Relaxed point defects in Cd2Zn2TeSe3 (C2)

Each is one defect in a periodic cell, named by the atoms that it adds and removes. Nearby atoms may have rearranged, and its site needn't be the most stable one. Unless it was free, the lattice is the bulk crystal's, which may come from another functional.

One Se vacancy (Cd12Se17Te6Zn12, charge +2), relaxed in r2SCAN+rVV10:
47
Lattice="3.9178 -9.0015 5.3744 3.9178 9.0015 5.3744 -5.3582 0 10.7582" pbc="T T T"
Se 1.35 -4.474 3.875
Cd -1.104 -0.408 4.866
Te 3.881 -1.282 5.412
Cd 1.793 -3.037 6.031
Cd 1.978 3.367 6.61
Zn 4.424 -5.416 6.98
Se -0.132 -1.501 6.98
Zn 4.627 0.17 7.464
Zn 4.621 6.059 7.479
Se 2.595 7.351 8.005
Se 2.541 -4.542 8.087
Se 2.579 1.36 8.08
Zn 0.564 -5.904 8.605
Zn 0.56 0.127 8.687
Zn 0.521 6.168 8.656
Se 5.286 -1.373 9.247
Se -1.306 1.585 9.235
Cd 3.313 -2.926 10.028
Cd -3.247 -0.011 10.007
Cd 3.276 2.968 10.077
Te 1.303 -7.214 10.74
Te 1.241 4.743 10.734
Te 1.217 -1.271 10.776
Cd -0.798 -3.08 11.409
Cd -0.795 2.983 11.397
Cd 5.767 0.002 11.465
Se -2.808 -1.476 12.185
Se 3.807 1.564 12.235
Se 3.692 -4.339 12.255
Zn 1.924 0.141 12.849
Zn 1.866 -5.855 12.904
Zn 1.862 6.06 12.909
Se -0.079 1.442 13.417
Se -0.098 7.408 13.437
Se -0.116 -4.575 13.47
Zn -1.605 -0.305 13.841
Zn -2.091 -5.88 14.039
Zn -2.132 6.204 14.019
Se 2.592 4.504 14.629
Se 2.607 -1.357 14.658
Cd 0.655 -2.967 15.417
Cd 0.629 2.94 15.47
Te -1.416 -7.314 16.138
Te -1.423 4.721 16.068
Cd 3.146 0.034 16.851
Se 1.185 -4.386 17.616
Se 1.151 1.577 17.643

One Te vacancy (Cd12Se18Te5Zn12, charge +2), relaxed in r2SCAN+rVV10:
47
Lattice="3.9178 -9.0015 5.3744 3.9178 9.0015 5.3744 -5.3582 0 10.7582" pbc="T T T"
Se 1.336 -4.418 3.913
Se 1.364 1.538 3.864
Cd -0.644 -0.01 4.713
Te 3.917 4.691 5.373
Cd 1.872 -2.934 6.065
Cd 1.842 2.983 6.084
Se -0.141 -1.426 6.89
Zn 4.52 0.163 7.498
Zn 4.565 6.093 7.457
Zn 4.728 -5.602 7.875
Se 2.568 -4.625 7.977
Se 2.53 1.41 8.065
Se 2.608 7.402 8.089
Zn 0.578 6.112 8.646
Zn 0.57 -5.87 8.673
Zn 0.544 0.129 8.654
Se 5.286 -1.43 9.218
Se -1.306 -4.414 9.276
Se -1.341 1.618 9.282
Cd 3.256 -3.038 10.005
Cd -2.938 -0.292 9.968
Cd 3.247 2.987 10.021
Te 1.239 -7.261 10.753
Te 1.238 -1.271 10.751
Te 1.24 4.738 10.753
Cd -0.781 -3.034 11.5
Cd 5.416 -0.296 11.538
Cd -0.765 2.988 11.487
Se 3.786 -4.412 12.228
Se 3.815 1.612 12.224
Se -2.814 -1.428 12.287
Zn 1.907 -5.865 12.831
Zn 1.927 0.124 12.851
Zn 1.901 6.112 12.86
Se -0.055 1.409 13.441
Se -0.126 7.407 13.416
Se -0.092 -4.622 13.526
Zn -2.248 -5.606 13.632
Zn -2.045 0.162 14.008
Zn -2.085 6.102 14.051
Se 2.619 -1.428 14.616
Cd 0.608 -2.938 15.443
Cd 0.636 2.983 15.421
Te -1.439 -1.22 16.132
Cd 3.121 -0.008 16.791
Se 1.149 -4.416 17.596
Se 1.113 1.537 17.641

One Te vacancy (Cd12Se18Te5Zn12, charge -2), relaxed in r2SCAN+rVV10:
47
Lattice="3.9178 -9.0015 5.3744 3.9178 9.0015 5.3744 -5.3582 0 10.7582" pbc="T T T"
Se 1.406 1.524 3.979
Cd -0.647 -0.081 4.595
Cd 1.843 -3.114 6.085
Cd 1.87 2.972 6.155
Se -0.119 -1.443 6.864
Zn 4.85 -6.276 7.21
Zn 4.582 0.049 7.486
Zn 4.528 6.22 7.486
Se 2.559 7.646 7.777
Se 2.731 -4.835 7.906
Se 2.555 1.355 8.146
Zn 0.671 6.268 8.528
Zn 0.601 -5.912 8.578
Zn 0.499 0.083 8.71
Se -1.291 -4.423 9.249
Se 5.219 4.569 9.216
Se 5.302 -1.411 9.314
Se -1.429 1.515 9.315
Cd 3.358 -3.144 9.905
Cd 3.239 3.026 10.118
Cd 6.263 0.847 10.727
Te 1.242 4.885 10.748
Te 1.238 -7.288 10.751
Te 1.231 -1.445 10.751
Cd -3.796 0.902 10.796
Cd -0.762 3.032 11.387
Cd -0.895 -3.143 11.604
Se -2.832 -1.399 12.181
Se 3.899 1.505 12.188
Se 3.767 -4.422 12.255
Se -2.728 4.588 12.299
Zn 1.966 0.078 12.791
Zn 1.867 -5.905 12.923
Zn 1.81 6.264 12.969
Se -0.079 1.361 13.36
Se -0.265 -4.84 13.603
Se -0.058 7.656 13.725
Zn -2.108 0.054 14.011
Zn -2.027 6.24 14.023
Zn -2.371 -6.315 14.323
Se 2.599 -1.445 14.634
Cd 0.639 -3.118 15.417
Cd 0.611 2.968 15.358
Te -1.439 -1.35 16.125
Te -1.437 4.714 16.132
Cd 3.13 -0.089 16.906
Se 1.075 1.515 17.533

One Te vacancy (Cd12Se18Te5Zn12, charge -1, atomic moments summing to 0.5 μB), relaxed in r2SCAN+rVV10:
47
Lattice="3.9178 -9.0015 5.3744 3.9178 9.0015 5.3744 -5.3582 0 10.7582" pbc="T T T"
Se 1.404 1.508 3.897
Cd -0.654 -0.079 4.595
Te 3.917 4.687 5.372
Cd 1.839 -3.065 6.09
Cd 1.851 2.957 6.102
Se -0.147 -1.439 6.863
Zn 4.737 -6.162 7.278
Zn 4.525 0.059 7.509
Zn 4.562 6.179 7.477
Se 2.586 7.596 7.798
Se 2.716 -4.766 7.942
Se 2.494 1.362 8.125
Zn 0.678 6.237 8.546
Zn 0.61 -5.903 8.59
Zn 0.442 0.083 8.713
Se -1.296 -4.437 9.241
Se 5.319 -1.371 9.332
Se -1.514 1.517 9.346
Se 5.255 4.533 9.253
Cd 3.372 -3.093 9.965
Cd 3.231 3.001 10.096
Cd -3.916 0.756 10.603
Te 1.239 -7.286 10.753
Te 1.232 -1.406 10.752
Te 1.243 4.856 10.751
Cd 6.368 0.712 10.911
Cd -0.748 3.003 11.408
Cd -0.908 -3.088 11.542
Se -2.853 -1.359 12.166
Se 3.986 1.513 12.162
Se 3.772 -4.437 12.265
Se -2.758 4.549 12.258
Zn 2.026 0.082 12.792
Zn 1.861 -5.9 12.917
Zn 1.802 6.238 12.957
Se -0.018 1.365 13.383
Se -0.247 -4.768 13.565
Se -0.092 7.607 13.71
Zn -2.053 0.064 13.99
Zn -2.069 6.196 14.026
Zn -2.248 -6.189 14.232
Se 2.628 -1.44 14.638
Cd 0.646 -3.069 15.416
Cd 0.628 2.955 15.41
Te -1.437 -1.327 16.125
Cd 3.138 -0.087 16.909
Se 1.075 1.496 17.609

One Zn vacancy (Cd12Se18Te6Zn11, charge -2), loosely relaxed in r2SCAN+rVV10:
47
Lattice="3.9178 -9.0015 5.3744 3.9178 9.0015 5.3744 -5.3582 0 10.7582" pbc="T T T"
Se 1.33 1.625 3.77
Se 1.39 -4.423 3.871
Cd -0.526 0.039 4.651
Te 3.88 4.744 5.367
Te 3.977 -7.112 5.554
Cd 1.842 2.903 5.973
Cd 1.868 -3.068 6.162
Se -0.127 -1.411 6.869
Zn 4.58 0.087 7.485
Zn 4.585 6.132 7.482
Se 2.637 -4.711 8.006
Se 2.579 7.436 8.047
Se 2.587 1.416 8.06
Zn 0.598 -5.779 8.626
Zn 0.586 6.133 8.607
Zn 0.57 0.139 8.654
Se -1.362 -4.422 9.274
Se 5.289 -1.444 9.267
Se -1.318 1.588 9.28
Cd 3.263 -3.101 9.931
Cd -3.433 0.096 10.078
Cd 3.331 2.992 10.058
Te 1.243 -7.268 10.732
Te 1.263 -1.288 10.746
Te 1.248 4.73 10.741
Cd 5.902 0.068 11.382
Cd -0.832 -2.998 11.472
Cd -0.891 3.069 11.495
Se 3.809 -4.435 12.216
Se -2.81 -1.405 12.242
Se 3.814 1.572 12.254
Zn 1.906 -5.871 12.855
Zn 1.905 0.148 12.852
Zn 1.902 6.143 12.862
Se -0.103 -4.594 13.445
Se -0.122 1.393 13.434
Se -0.089 7.439 13.458
Zn -2.101 6.092 13.919
Zn -2.063 -5.971 14.113
Zn -2.188 0.152 14.095
Se 2.604 -1.427 14.618
Cd 0.559 2.979 15.433
Cd 0.68 -3.074 15.505
Te -1.429 -1.311 16.127
Cd 3.115 -0.007 16.82
Se 1.112 1.564 17.629
Se 1.027 -4.472 17.663

One Zn vacancy (Cd12Se18Te6Zn11, charge -1, atomic moments summing to 0.7 μB), relaxed in r2SCAN+rVV10:
47
Lattice="3.9178 -9.0015 5.3744 3.9178 9.0015 5.3744 -5.3582 0 10.7582" pbc="T T T"
Se 1.319 1.631 3.75
Se 1.349 -4.407 3.874
Cd -0.521 0.031 4.648
Te 3.904 4.723 5.357
Te 3.949 -7.052 5.596
Cd 1.85 2.894 5.966
Cd 1.856 -3.026 6.115
Se -0.133 -1.409 6.874
Zn 4.571 0.1 7.486
Zn 4.581 6.129 7.463
Se 2.608 -4.741 7.929
Se 2.586 7.434 8.043
Se 2.566 1.413 8.062
Zn 0.579 -5.859 8.613
Zn 0.588 6.135 8.6
Zn 0.557 0.128 8.668
Se -1.339 -4.437 9.262
Se 5.306 -1.43 9.264
Se -1.327 1.605 9.297
Cd 3.333 -3.14 9.909
Cd -3.37 0.09 10.135
Cd 3.29 3.001 10.05
Te 1.248 -7.28 10.737
Te 1.276 -1.341 10.718
Te 1.237 4.754 10.75
Cd 5.882 0.061 11.403
Cd -0.83 -3.022 11.47
Cd -0.887 3.086 11.513
Se 3.816 -4.444 12.21
Se 3.791 1.557 12.225
Se -2.797 -1.408 12.261
Zn 1.897 0.112 12.831
Zn 1.9 -5.865 12.85
Zn 1.901 6.143 12.875
Se -0.114 1.388 13.422
Se -0.105 -4.589 13.463
Se -0.079 7.476 13.497
Zn -2.077 6.098 13.928
Zn -2.103 -5.903 14.116
Zn -2.182 0.168 14.101
Se 2.61 -1.423 14.617
Cd 0.584 2.953 15.436
Cd 0.687 -3.056 15.508
Te -1.423 -1.298 16.128
Cd 3.113 -0.01 16.822
Se 1.019 -4.45 17.672
Se 1.123 1.567 17.668

One interstitial Se atom (Cd12Se19Te6Zn12, charge -2), loosely relaxed in r2SCAN+rVV10:
49
Lattice="3.9178 -9.0015 5.3744 3.9178 9.0015 5.3744 -5.3582 0 10.7582" pbc="T T T"
Zn 1.445 3.312 2.065
Se 1.44 -4.428 3.839
Se 1.407 1.584 3.861
Cd -0.684 0.104 4.627
Te 3.796 4.835 5.397
Cd 1.772 3.066 6.025
Cd 1.85 -3.087 6.154
Se -0.193 -1.438 6.746
Zn 4.631 0.185 7.53
Zn 4.575 6.13 7.5
Se 1.991 -4.941 7.931
Se 2.534 1.428 7.956
Se 2.583 7.495 8.023
Se 4.816 -3.503 8.134
Zn 0.606 0.037 8.494
Zn 0.601 6.15 8.602
Zn -0.003 -5.834 8.681
Se -1.327 1.401 9.088
Se 5.341 -0.705 9.622
Cd 2.991 -3.373 9.909
Cd 3.501 2.839 9.972
Cd -3.415 0.022 10.063
Te 1.222 -1.357 10.638
Te 1.552 4.739 10.595
Te 1.106 -7.23 10.706
Cd -0.263 2.669 11.093
Cd -0.887 -2.967 11.464
Cd 5.927 0.545 11.798
Se -1.89 4.394 12
Se 3.704 -4.43 12.265
Se -2.849 -1.388 12.269
Se 3.529 1.538 12.29
Zn 1.851 -5.908 12.844
Zn 1.841 -0.095 12.843
Zn 1.747 6.186 12.772
Se -0.082 -4.539 13.428
Se -0.1 1.278 13.381
Se -0.249 7.451 13.463
Zn -2.047 -5.866 13.982
Zn -2.101 0.062 14.12
Se 2.603 -1.499 14.658
Se 2.215 4.716 14.686
Cd 0.328 2.984 15.339
Cd 0.725 -3.201 15.615
Te -1.222 -6.968 16.24
Te -1.374 -1.345 16.18
Cd 3.041 -0.001 16.826
Se 1.094 1.678 17.526
Zn 1.499 -2.524 19.632

One interstitial Se atom (Cd12Se19Te6Zn12, charge -1, atomic moments summing to 0.7 μB), loosely relaxed in r2SCAN+rVV10:
49
Lattice="3.9178 -9.0015 5.3744 3.9178 9.0015 5.3744 -5.3582 0 10.7582" pbc="T T T"
Zn 1.401 3.071 2
Se 1.411 -4.415 3.864
Se 1.427 1.528 3.893
Cd -0.7 0.087 4.644
Te 3.829 4.816 5.419
Cd 1.771 3.068 6.028
Cd 1.813 -3.061 6.148
Se -0.232 -1.449 6.763
Zn 4.573 0.174 7.541
Zn 4.581 6.139 7.511
Se 5.054 -3.67 7.976
Se 2.502 1.427 7.972
Se 2.143 -4.753 8.061
Se 2.577 7.458 8.059
Zn 0.561 0.039 8.51
Zn 0.582 6.134 8.603
Zn 0.138 -5.743 8.706
Se -1.367 1.437 9.054
Se 5.184 -0.899 9.627
Cd 3.249 -3.058 9.891
Cd -3.393 -0.003 10.047
Cd 3.401 2.928 9.955
Te 1.39 4.713 10.646
Te 1.113 -7.229 10.694
Te 1.204 -1.294 10.672
Cd -0.319 2.539 11.152
Cd -0.875 -2.948 11.454
Cd 5.835 0.411 11.785
Se -1.967 4.405 11.904
Se 3.713 -4.377 12.206
Se -2.845 -1.385 12.267
Se 3.587 1.662 12.286
Zn 1.856 -5.859 12.786
Zn 1.893 0.008 12.829
Zn 1.737 6.165 12.803
Se -0.11 -4.554 13.396
Se -0.262 7.45 13.446
Se -0.094 1.285 13.451
Zn -2.073 -5.85 13.992
Zn -2.08 0.015 14.137
Zn -2.338 6.468 14.316
Se 2.625 -1.441 14.623
Se 2.257 4.705 14.693
Cd 0.388 2.982 15.399
Cd 0.724 -3.131 15.474
Te -1.324 -7.087 16.197
Te -1.378 -1.363 16.206
Cd 3.033 0.02 16.818
Se 1.066 1.636 17.593

One interstitial Te atom (Cd12Se18Te7Zn12, charge -2), loosely relaxed in r2SCAN+rVV10:
49
Lattice="3.9178 -9.0015 5.3744 3.9178 9.0015 5.3744 -5.3582 0 10.7582" pbc="T T T"
Se 1.314 1.32 4.03
Cd -0.644 -0.281 4.907
Te 3.763 -7.508 5.265
Te 3.791 4.765 5.345
Cd 2.43 -3.346 5.834
Cd 1.831 2.933 6.102
Se 0.588 -1.735 6.686
Zn -1.438 -2.92 7.429
Zn 4.42 0.12 7.429
Zn 4.559 6.116 7.453
Zn 4.295 -6.397 7.585
Se 2.496 -4.804 8.043
Se -2.197 -0.77 8.102
Se 2.384 1.289 8.055
Se 2.592 7.394 8.082
Zn 0.073 0.016 8.577
Zn 0.591 6.103 8.616
Zn 0.478 -5.972 8.692
Se 5.34 4.473 9.102
Se -1.343 -4.496 9.33
Se 4.864 -1.422 9.316
Se -1.169 2.064 9.565
Cd 3.302 2.933 9.867
Cd 2.983 -3.138 10.027
Cd -3.076 0.248 10.268
Te 1.039 -1.269 10.654
Te 1.477 4.772 10.739
Te 1.302 -7.297 10.783
Cd 5.599 -0.14 11.486
Cd -0.85 -3.08 11.552
Cd -0.802 3.472 11.772
Se 3.768 -4.431 12.201
Se 3.749 1.622 12.157
Se -2.82 -1.453 12.3
Te -0.998 6.755 12.545
Zn 1.837 0.187 12.634
Zn 1.886 -5.853 12.96
Se -0.14 1.445 13.392
Se -0.053 -4.528 13.602
Zn -2.011 -5.923 13.942
Zn -2.066 0.058 14.07
Se 2.668 -1.343 14.292
Cd 0.485 3.019 15.395
Cd 1.112 -3.05 15.745
Te -1.106 -1.341 16.045
Cd 2.972 0.126 16.59
Se 0.995 1.607 17.582
Se 0.635 -4.84 17.815
Zn 1.127 -3.063 19.459

One interstitial Te atom (Cd12Se18Te7Zn12, charge -1, atomic moments summing to 0.6 μB), loosely relaxed in r2SCAN+rVV10:
49
Lattice="3.9178 -9.0015 5.3744 3.9178 9.0015 5.3744 -5.3582 0 10.7582" pbc="T T T"
Se 1.335 1.422 3.963
Cd -0.63 -0.19 4.775
Te 3.807 -7.459 5.286
Te 3.811 4.762 5.363
Cd 2.342 -3.263 5.918
Cd 1.835 2.944 6.096
Se 0.47 -1.607 6.677
Zn 4.416 -6.225 7.502
Zn -1.421 -2.97 7.458
Zn 4.449 0.14 7.479
Zn 4.554 6.079 7.498
Se 2.542 -4.771 8.067
Se 2.416 1.322 8.055
Se 2.577 7.368 8.063
Se -2.405 -0.917 8.168
Zn 0.206 0.049 8.538
Zn 0.592 6.077 8.633
Zn 0.553 -6.027 8.69
Se 5.312 4.482 9.192
Se -1.282 -4.549 9.315
Se 4.903 -1.409 9.337
Se -1.187 1.906 9.472
Cd 3.286 2.915 9.932
Cd 3.03 -3.125 10.069
Cd -3.099 0.171 10.369
Te 1.035 -1.291 10.631
Te 1.261 -7.365 10.798
Te 1.436 4.763 10.767
Cd -0.873 -3.087 11.507
Cd 5.655 -0.105 11.488
Cd -0.745 3.295 11.674
Se 3.762 -4.459 12.228
Se 3.743 1.568 12.191
Se -2.813 -1.5 12.378
Zn 1.824 0.123 12.643
Te -0.896 6.897 12.604
Zn 1.881 -5.901 12.917
Se -0.138 1.391 13.41
Se -0.082 -4.596 13.52
Zn -2.062 -5.921 13.971
Zn -2.087 0.061 14.111
Se 2.624 -1.414 14.326
Cd 0.485 3.049 15.342
Cd 0.946 -3.098 15.551
Te -1.153 -1.319 16.103
Cd 2.814 0.194 16.516
Se 0.929 1.678 17.58
Se 0.819 -4.685 17.731
Zn 1.253 -2.966 19.521

One interstitial Cd atom (Cd13Se18Te6Zn12, charge +2), relaxed in r2SCAN+rVV10:
49
Lattice="3.9178 -9.0015 5.3744 3.9178 9.0015 5.3744 -5.3582 0 10.7582" pbc="T T T"
Se 1.356 -4.448 3.852
Se 1.351 1.541 3.918
Cd -0.648 -0.045 4.677
Te 3.911 4.72 5.405
Cd 1.692 -3.029 6.002
Cd 1.879 2.98 6.089
Se -0.142 -1.414 6.885
Se -0.093 4.531 6.949
Cd 4.439 -2.935 7.357
Zn 4.593 -6.016 7.487
Zn 4.615 0.236 7.478
Zn 4.582 6.131 7.487
Se 2.559 -4.641 8.121
Se 2.578 1.397 8.065
Se 2.576 7.376 8.08
Zn 0.578 0.132 8.633
Zn 0.394 -5.939 8.689
Zn 0.561 6.135 8.667
Se -1.34 1.54 9.219
Se -1.357 -4.401 9.277
Se 5.332 -1.379 9.318
Cd -3.307 -0.036 10.041
Cd 3.263 3.013 10.018
Cd 3.235 -3.02 10.258
Te 1.275 -7.248 10.734
Te 1.21 -1.246 10.752
Te 1.243 4.756 10.764
Cd -0.642 2.864 11.358
Cd -0.801 -3.022 11.466
Cd 5.797 0.096 11.645
Se -2.813 -1.457 12.215
Se 3.736 1.605 12.221
Se -2.72 4.532 12.24
Zn 1.894 -5.87 12.861
Zn 1.886 0.119 12.857
Zn 1.906 6.128 12.871
Se -0.102 -4.608 13.441
Se -0.075 7.433 13.405
Se -0.109 1.408 13.461
Zn -2.184 0.231 13.795
Zn -2.101 -5.866 14.021
Zn -1.973 6.128 14.08
Se 2.635 -1.378 14.629
Cd 0.693 -2.985 15.313
Cd 0.596 3.005 15.444
Te -1.465 -1.19 16.037
Te -1.443 -7.291 16.106
Cd 3.139 0.03 16.818
Se 1.156 1.596 17.614

Te in place of one Cd atom (Cd11Se18Te7Zn12, charge +2), loosely relaxed in r2SCAN+rVV10:
48
Lattice="3.9178 -9.0015 5.3744 3.9178 9.0015 5.3744 -5.3582 0 10.7582" pbc="T T T"
Se 1.423 1.766 3.81
Se 1.369 -4.442 3.875
Te -0.485 -0.055 4.664
Te 3.891 -1.272 5.352
Te 3.918 4.766 5.386
Cd 1.852 -3.026 6.061
Cd 1.909 3.043 6.157
Se -0.186 -1.505 7.04
Zn 4.551 -5.735 7.346
Zn 4.607 0.109 7.45
Zn 4.653 6.11 7.491
Se 2.597 1.381 8.049
Se 2.528 7.388 7.996
Se 2.561 -4.565 8.073
Zn 0.583 -5.873 8.539
Zn 0.601 0.174 8.722
Zn 0.471 6.116 8.697
Se 5.274 -1.434 9.231
Se -1.289 -4.495 9.31
Se -1.311 1.564 9.288
Cd 3.292 2.981 10.025
Cd 3.285 -2.976 10.051
Cd -3.302 -0.011 10.066
Te 1.324 -7.332 10.739
Te 1.252 4.722 10.744
Te 1.228 -1.266 10.782
Cd 5.738 0.051 11.357
Cd -0.824 -3 11.461
Cd -0.819 3.014 11.456
Se 3.811 -4.4 12.238
Se 3.763 1.561 12.23
Se -2.803 -1.408 12.26
Zn 1.847 0.163 12.87
Zn 1.803 6.005 12.932
Zn 2 -5.846 12.956
Se -0.086 -4.666 13.375
Se -0.133 1.453 13.455
Se -0.098 7.392 13.482
Zn -2.106 -5.904 14.01
Zn -2.087 0.131 14.011
Zn -2.117 6.134 14.02
Se 2.554 -1.406 14.62
Cd 0.574 -3.03 15.363
Cd 0.59 2.987 15.461
Te -1.433 -7.275 16.121
Cd 3.066 -0.117 16.85
Se 1.131 -4.373 17.585
Se 1.155 1.548 17.604

Te in place of one Zn atom (Cd12Se18Te7Zn11, charge +2), relaxed in r2SCAN+rVV10:
48
Lattice="3.9178 -9.0015 5.3744 3.9178 9.0015 5.3744 -5.3582 0 10.7582" pbc="T T T"
Se 1.332 -4.422 3.846
Se 1.424 1.303 4.054
Cd -0.773 -0.124 4.722
Te 3.876 4.702 5.334
Cd 1.774 -2.893 5.925
Cd 1.867 2.984 6.144
Se -0.162 -1.427 6.918
Zn 4.568 6.098 7.425
Zn 4.596 0.153 7.515
Te 4.613 -5.743 7.631
Se 2.589 7.374 8.042
Se 2.278 -4.43 8.066
Se 2.585 1.387 8.084
Zn 0.575 6.116 8.627
Zn 0.39 -5.935 8.663
Zn 0.589 0.12 8.651
Se -1.293 1.589 9.231
Se 5.29 -1.424 9.261
Cd 3.274 3.004 10.033
Cd 3.295 -2.951 10.111
Cd -3.154 -0.045 10.087
Te 1.24 -7.24 10.733
Te 1.211 -1.268 10.763
Te 1.28 4.783 10.759
Cd -0.81 -3.042 11.431
Cd -0.604 2.889 11.404
Cd 5.69 -0.062 11.507
Se -2.517 4.698 12.079
Se 3.792 -4.433 12.237
Se 3.769 1.583 12.208
Se -2.799 -1.473 12.254
Zn 1.907 -5.867 12.845
Zn 1.902 0.124 12.848
Zn 1.876 6.132 12.908
Se -0.084 -4.596 13.43
Se -0.084 1.39 13.472
Se -0.093 7.468 13.472
Zn -2.124 -5.758 13.959
Zn -1.976 -0.012 14.003
Zn -2.069 6.184 14.045
Se 2.673 -1.37 14.609
Se 2.507 4.558 14.656
Cd 0.662 -2.906 15.271
Cd 0.575 2.949 15.494
Te -1.446 -7.278 16.117
Te -1.392 -1.296 16.187
Cd 3.126 0.01 16.827
Se 1.147 1.564 17.687

Cd in place of one Se atom (Cd13Se17Te6Zn12, charge +4), relaxed in r2SCAN+rVV10:
48
Lattice="3.9178 -9.0015 5.3744 3.9178 9.0015 5.3744 -5.3582 0 10.7582" pbc="T T T"
Cd 0.594 0.017 1.997
Se 1.366 -4.49 3.959
Cd -1.166 -0.447 5.019
Te 3.824 -1.205 5.439
Cd 1.812 -3.01 6.092
Cd 1.944 3.379 6.617
Zn 4.45 -5.327 7.012
Se -0.111 -1.513 7.067
Zn 4.618 0.213 7.496
Zn 4.656 5.898 7.491
Se 2.549 -4.54 8.12
Se 2.571 1.378 8.077
Se 2.619 7.344 8.069
Zn 0.574 -5.899 8.604
Zn 0.565 0.162 8.698
Zn 0.306 6.089 8.761
Se 5.275 -1.381 9.224
Se -1.249 1.661 9.261
Cd -3.144 0.031 9.889
Cd 3.283 -2.884 10.032
Cd 3.243 2.948 10.07
Te 1.337 -7.187 10.741
Te 1.225 -1.206 10.803
Te 1.301 4.801 10.759
Cd -0.519 -3.237 11.334
Cd 5.589 -0.015 11.398
Cd -0.753 3.07 11.411
Se -2.703 -1.517 12.181
Se 3.682 -4.293 12.251
Se 3.779 1.593 12.253
Zn 1.9 -5.852 12.902
Zn 1.909 0.177 12.888
Zn 1.887 6.071 12.974
Se -0.073 1.503 13.411
Se -0.062 -4.548 13.541
Se -0.085 7.406 13.452
Zn -2.134 -5.702 13.807
Zn -1.505 -0.284 13.86
Zn -2.119 6.227 14.042
Se 2.571 4.454 14.638
Se 2.577 -1.288 14.709
Cd 0.616 -2.87 15.491
Cd 0.606 2.915 15.51
Te -1.419 -7.239 16.096
Te -1.434 4.716 16.067
Cd 3.212 0.07 16.889
Se 1.21 -4.342 17.628
Se 1.177 1.56 17.669

Cd in place of one Se atom (Cd13Se17Te6Zn12, charge -2), relaxed in r2SCAN+rVV10:
48
Lattice="3.9178 -9.0015 5.3744 3.9178 9.0015 5.3744 -5.3582 0 10.7582" pbc="T T T"
Se 1.46 -4.332 4.015
Se 1.605 1.332 3.998
Cd -0.662 0.111 4.663
Te 3.818 4.81 5.41
Te 3.805 -1.58 5.552
Cd 1.736 3.038 6.054
Se -0.222 -1.27 6.885
Cd 1.688 -3.195 7.03
Zn 4.6 0.105 7.397
Zn 4.875 -6.058 7.633
Zn 4.612 6.089 7.571
Zn 0.208 -5.363 7.693
Se 2.572 1.409 7.996
Se 2.586 7.425 8.102
Cd 2.684 -5.336 8.516
Zn 0.559 6.086 8.591
Zn 0.543 0.182 8.698
Se 5.403 -1.237 9.287
Se -1.307 1.679 9.262
Cd 3.261 -2.834 9.482
Cd 3.436 2.976 9.927
Cd -3.24 -0.013 10.02
Te 1.223 -7.037 10.542
Te 1.353 4.727 10.71
Te 1.187 -1.273 10.772
Cd -0.816 -3.084 11.379
Cd 5.897 0.102 11.53
Cd -0.67 2.98 11.496
Se 3.726 -4.279 12.099
Se 3.668 1.423 12.121
Se -2.788 -1.483 12.215
Se -2.651 4.543 12.309
Zn 1.952 -5.841 12.767
Zn 1.849 6.24 12.825
Zn 1.825 0.029 12.897
Se -0.082 -4.602 13.42
Se -0.138 7.518 13.351
Se -0.138 1.324 13.509
Zn -2.13 -5.826 14.037
Zn -2.102 6.217 14.023
Zn -1.975 -0.195 14.152
Se 2.373 4.595 14.571
Se 2.596 -1.459 14.692
Cd 0.436 3.016 15.439
Cd 0.623 -3.089 15.487
Te -1.299 -7.233 16.125
Cd 3.153 0.162 16.736
Se 1.103 1.63 17.59

Cd in place of one Se atom (Cd13Se17Te6Zn12, charge +3, atomic moments summing to 0.5 μB), relaxed in r2SCAN+rVV10:
48
Lattice="3.9178 -9.0015 5.3744 3.9178 9.0015 5.3744 -5.3582 0 10.7582" pbc="T T T"
Cd 0.8 0.488 2.569
Se 1.342 -4.462 3.902
Cd -0.911 -0.265 4.913
Te 3.866 -1.267 5.425
Cd 1.809 -3.031 6.069
Cd 1.941 3.345 6.587
Se -0.123 -1.507 7.007
Zn 4.457 -5.433 7.051
Zn 4.621 0.187 7.468
Zn 4.605 5.996 7.451
Se 2.628 7.389 8.038
Se 2.546 -4.564 8.099
Se 2.576 1.362 8.078
Zn 0.56 -5.906 8.618
Zn 0.564 0.131 8.689
Zn 0.48 6.177 8.705
Se 5.264 -1.392 9.226
Se -1.286 1.615 9.236
Cd -3.2 -0.014 9.919
Cd 3.283 -2.922 10.028
Cd 3.267 2.949 10.078
Te 1.31 -7.208 10.747
Te 1.272 4.763 10.733
Te 1.215 -1.244 10.79
Cd -0.695 -3.135 11.384
Cd 5.681 -0.036 11.424
Cd -0.769 3.022 11.39
Se -2.803 -1.47 12.178
Se 3.797 1.566 12.25
Se 3.698 -4.297 12.267
Zn 1.889 -5.845 12.889
Zn 1.906 0.156 12.872
Zn 1.864 6.065 12.908
Se -0.096 1.467 13.411
Se -0.11 7.383 13.432
Se -0.097 -4.569 13.498
Zn -2.131 -5.783 13.926
Zn -1.662 -0.222 13.895
Zn -2.144 6.192 14.029
Se 2.578 4.496 14.627
Se 2.596 -1.334 14.673
Cd 0.644 -2.935 15.443
Cd 0.626 2.923 15.481
Te -1.422 -7.321 16.112
Te -1.436 4.695 16.058
Cd 3.187 0.028 16.857
Se 1.191 -4.385 17.614
Se 1.174 1.56 17.656
